Relaxed structures: F-43m ScAuSn(110) on I-42d CuGaSe2(110)

3 cells of ScAuSn(110) on 2 of CuGaSe2(110), with [1-1-2] along [1-10]; the film is strained by +0.1% and −1.2% in the plane and +0.5% along its normal. The learned potential PET-MAD placed the film on the substrate, for up to three pairs of terminations. DFT then relaxed up to 6 Å on each side of the interface, with the rest of the substrate held and the rest of the film rigid, and the same atoms of each slab alone.

The interface (30 Au, 24 Cu, 24 Ga, 30 Sc, 48 Se and 30 Sn atoms), relaxed in r2SCAN+rVV10:
186
Lattice="4.6083 6.4309 0 -8.9742 6.4309 0 0 0 60.48" pbc="T T F"
Se -3.401 2.473 7.639
Se -5.584 8.904 7.639
Se -7.938 5.701 7.98
Se -1.146 5.7 7.98
Cu -1.494 3.41 8.584
Ga -5.898 6.819 8.559
Ga 0.893 6.819 8.559
Cu -3.676 9.841 8.584
Cu -6.474 9.459 9.78
Cu 0.317 9.459 9.78
Se 0.098 2.423 9.993
Se -4.485 5.522 9.989
Se 2.306 5.522 9.989
Ga -2.25 6.434 9.978
Ga 4.541 6.435 9.978
Se -2.085 8.853 9.993
Ga -1.067 3.226 11.949
Cu -5.586 6.423 11.934
Cu 1.205 6.423 11.934
Se -5.537 8.832 11.924
Se 1.254 8.832 11.924
Ga -3.25 9.657 11.949
Se -7.863 5.647 11.968
Se -1.071 5.647 11.968
Cu 0 0 13.927
Se 0.021 2.399 13.943
Ga -4.487 3.215 13.927
Ga 2.304 3.215 13.927
Se -4.448 5.639 13.912
Se 2.343 5.639 13.912
Cu -2.183 6.431 13.927
Se -2.161 8.83 13.943
Se -3.356 2.424 15.92
Cu -1.091 3.215 15.905
Se -1.07 5.615 15.89
Ga -5.579 6.431 15.905
Ga 1.213 6.431 15.905
Se -5.539 8.855 15.92
Cu -3.274 9.646 15.905
Se -3.253 12.045 15.89
Ga 0 0 17.883
Se 0.039 2.424 17.868
Cu -4.487 3.215 17.883
Cu 2.304 3.215 17.883
Se -4.466 5.615 17.898
Se 2.326 5.615 17.898
Ga -2.183 6.431 17.883
Se -2.144 8.855 17.868
Se -5.557 8.83 19.846
Se 1.234 8.83 19.846
Ga -1.091 3.215 19.861
Se -7.843 5.639 19.876
Se -1.052 5.639 19.876
Cu -5.579 6.431 19.861
Cu 1.213 6.431 19.861
Ga -3.274 9.646 19.861
Cu 0 0 21.839
Ga -4.487 3.215 21.839
Ga 2.304 3.215 21.839
Se -4.448 5.639 21.823
Se 2.343 5.639 21.823
Cu -2.183 6.431 21.839
Se 0.021 2.399 21.854
Se -2.161 8.83 21.854
Se -3.356 2.424 23.832
Cu -1.091 3.215 23.817
Se -1.07 5.615 23.801
Ga -5.579 6.431 23.817
Ga 1.213 6.431 23.817
Se -5.539 8.855 23.832
Cu -3.274 9.646 23.817
Se -3.253 12.045 23.801
Se 0.086 2.428 25.744
Se -4.475 5.599 25.826
Se 2.297 5.628 25.796
Ga -2.205 6.436 25.791
Ga 4.593 6.438 25.783
Se -2.135 8.862 25.786
Cu 0.111 9.623 25.779
Cu -6.621 9.656 25.835
Cu 1.05 6.672 27.596
Ga -1.048 3.222 27.727
Se -5.462 8.781 27.738
Se -7.815 5.645 27.759
Se -1.148 5.664 27.811
Cu -5.524 6.389 27.836
Ga -3.229 9.631 27.81
Se -3.4 2.651 27.854
Se 2.437 5.742 29.334
Cu 0.153 0.236 29.68
Se 0.185 2.645 29.7
Se -1.948 8.743 29.819
Ga -6.424 9.76 29.763
Ga 0.744 7.672 29.914
Se -5.491 5.669 30.175
Cu -1.53 6.371 30.288
Sc -4.894 3.54 31.726
Sc -6.421 7.482 31.822
Sn -1.662 4.391 31.95
Sc 1.278 5.506 31.852
Au -3.794 6.075 32.122
Sn 4.237 6.457 32.15
Au 1.96 8.266 32.077
Au -5.532 10.169 32.091
Sn -3.329 8.689 32.152
Sc -1.014 2.294 34.246
Au -1.614 9.304 34.234
Sn 2.023 3.307 34.338
Au -0.172 4.947 34.274
Sn -5.441 5.509 34.294
Sc -2.372 6.602 34.328
Au -7.711 7.093 34.313
Sn 0.573 7.634 34.315
Sc -3.919 10.862 34.291
Sn -1.683 4.424 36.572
Sc 1.329 5.506 36.574
Au -3.939 6.037 36.573
Sn 4.38 6.568 36.572
Sc -6.19 7.649 36.574
Au 2.125 8.181 36.573
Sn -3.139 8.711 36.572
Sc -0.126 9.793 36.574
Au -5.394 10.325 36.573
Sc -0.975 2.29 38.866
Sn 2.076 3.352 38.864
Au -0.179 4.965 38.865
Sn -5.443 5.496 38.864
Sc -2.43 6.578 38.866
Au -7.698 7.109 38.865
Sn 0.621 7.64 38.864
Au -1.635 9.253 38.865
Sc -3.886 10.865 38.866
Sn -1.683 4.424 41.156
Sc 1.329 5.506 41.158
Au -3.939 6.037 41.157
Sn 4.38 6.568 41.156
Sc -6.19 7.649 41.158
Au 2.125 8.181 41.157
Sn -3.139 8.711 41.156
Sc -0.126 9.793 41.158
Au -5.394 10.325 41.157
Sc -0.975 2.29 43.45
Sn 2.076 3.352 43.448
Au -0.179 4.965 43.449
Sn -5.443 5.496 43.448
Sc -2.43 6.578 43.45
Au -7.698 7.109 43.449
Sn 0.621 7.64 43.448
Au -1.635 9.253 43.449
Sc -3.886 10.865 43.45
Sn -1.683 4.424 45.74
Sc 1.329 5.506 45.742
Au -3.939 6.037 45.741
Sn 4.38 6.568 45.74
Sc -6.19 7.649 45.742
Au 2.125 8.181 45.741
Sn -3.139 8.711 45.74
Sc -0.126 9.793 45.742
Au -5.394 10.325 45.741
Sc -0.975 2.29 48.034
Sn 2.076 3.352 48.032
Au -0.179 4.965 48.033
Sn -5.443 5.496 48.032
Sc -2.43 6.578 48.034
Au -7.698 7.109 48.033
Sn 0.621 7.64 48.032
Au -1.635 9.253 48.033
Sc -3.886 10.865 48.034
Sn -1.705 4.412 50.324
Sc 1.331 5.51 50.341
Au -3.974 6.023 50.316
Sn 4.358 6.556 50.324
Sc -6.188 7.653 50.341
Au 2.089 8.167 50.316
Sn -3.161 8.7 50.324
Sc -0.124 9.797 50.341
Au -5.43 10.31 50.316
Sc -0.919 2.3 52.515
Sc -2.374 6.587 52.515
Sc -3.829 10.874 52.515
Au -0.061 4.989 52.564
Au -7.58 7.133 52.564
Au -1.517 9.277 52.564
Sn 2.209 3.374 52.854
Sn -5.309 5.518 52.854
Sn 0.754 7.661 52.854

The strained slab of F-43m ScAuSn(110) alone (30 Au, 30 Sc and 30 Sn atoms), relaxed in r2SCAN+rVV10:
90
Lattice="4.6083 6.4309 0 -8.9742 6.4309 0 0 0 34.56" pbc="T T F"
Sn -0.099 0.183 6.755
Sn -1.554 4.471 6.755
Sn -3.009 8.758 6.755
Au -2.394 1.781 7.094
Sc -4.69 3.383 7.072
Sc 1.374 5.526 7.072
Au -3.849 6.068 7.094
Sc -6.145 7.67 7.072
Au -5.305 10.355 7.094
Sc -0.995 2.319 9.264
Sn 2.028 3.36 9.258
Au -0.202 4.985 9.277
Sn -5.491 5.503 9.258
Sc -2.451 6.606 9.264
Au -7.721 7.128 9.277
Sn 0.573 7.647 9.258
Au -1.658 9.272 9.277
Sc -3.906 10.893 9.264
Sn -1.717 4.44 11.549
Sn 4.346 6.584 11.549
Sn -3.173 8.727 11.549
Sc 1.295 5.522 11.551
Au -3.973 6.053 11.55
Sc -6.224 7.665 11.551
Au 2.091 8.197 11.55
Sc -0.16 9.809 11.551
Au -5.428 10.34 11.55
Sc -1.009 2.306 13.843
Sn 2.042 3.368 13.841
Au -0.213 4.981 13.842
Sn -5.477 5.512 13.841
Sc -2.465 6.593 13.843
Au -7.732 7.125 13.842
Sn 0.587 7.655 13.841
Au -1.669 9.268 13.842
Sc -3.92 10.881 13.843
Sn -1.717 4.44 16.133
Sc 1.295 5.522 16.135
Au -3.973 6.053 16.134
Sn 4.346 6.584 16.133
Sc -6.224 7.665 16.135
Au 2.091 8.197 16.134
Sn -3.173 8.727 16.133
Sc -0.16 9.809 16.135
Au -5.428 10.34 16.134
Sc -1.009 2.306 18.427
Sn 2.042 3.368 18.425
Au -0.213 4.981 18.426
Sn -5.477 5.512 18.425
Sc -2.465 6.593 18.427
Au -7.732 7.125 18.426
Sn 0.587 7.655 18.425
Au -1.669 9.268 18.426
Sc -3.92 10.881 18.427
Sn -1.717 4.44 20.717
Sc 1.295 5.522 20.719
Au -3.973 6.053 20.718
Sn 4.346 6.584 20.717
Sc -6.224 7.665 20.719
Au 2.091 8.197 20.718
Sn -3.173 8.727 20.717
Sc -0.16 9.809 20.719
Au -5.428 10.34 20.718
Sc -1.009 2.306 23.011
Sn 2.042 3.368 23.009
Au -0.213 4.981 23.01
Sn -5.477 5.512 23.009
Sc -2.465 6.593 23.011
Au -7.732 7.125 23.01
Sn 0.587 7.655 23.009
Au -1.669 9.268 23.01
Sc -3.92 10.881 23.011
Sn -1.74 4.428 25.301
Sc 1.297 5.525 25.318
Au -4.009 6.039 25.293
Sn 4.324 6.572 25.301
Sc -6.222 7.669 25.318
Au 2.055 8.183 25.293
Sn -3.195 8.716 25.301
Sc -0.159 9.813 25.318
Au -5.464 10.326 25.293
Sc -0.953 2.315 27.492
Au -0.096 5.005 27.541
Sc -2.408 6.603 27.492
Au -7.615 7.149 27.541
Au -1.551 9.293 27.541
Sc -3.864 10.89 27.492
Sn 2.175 3.39 27.831
Sn -5.344 5.534 27.831
Sn 0.72 7.677 27.831
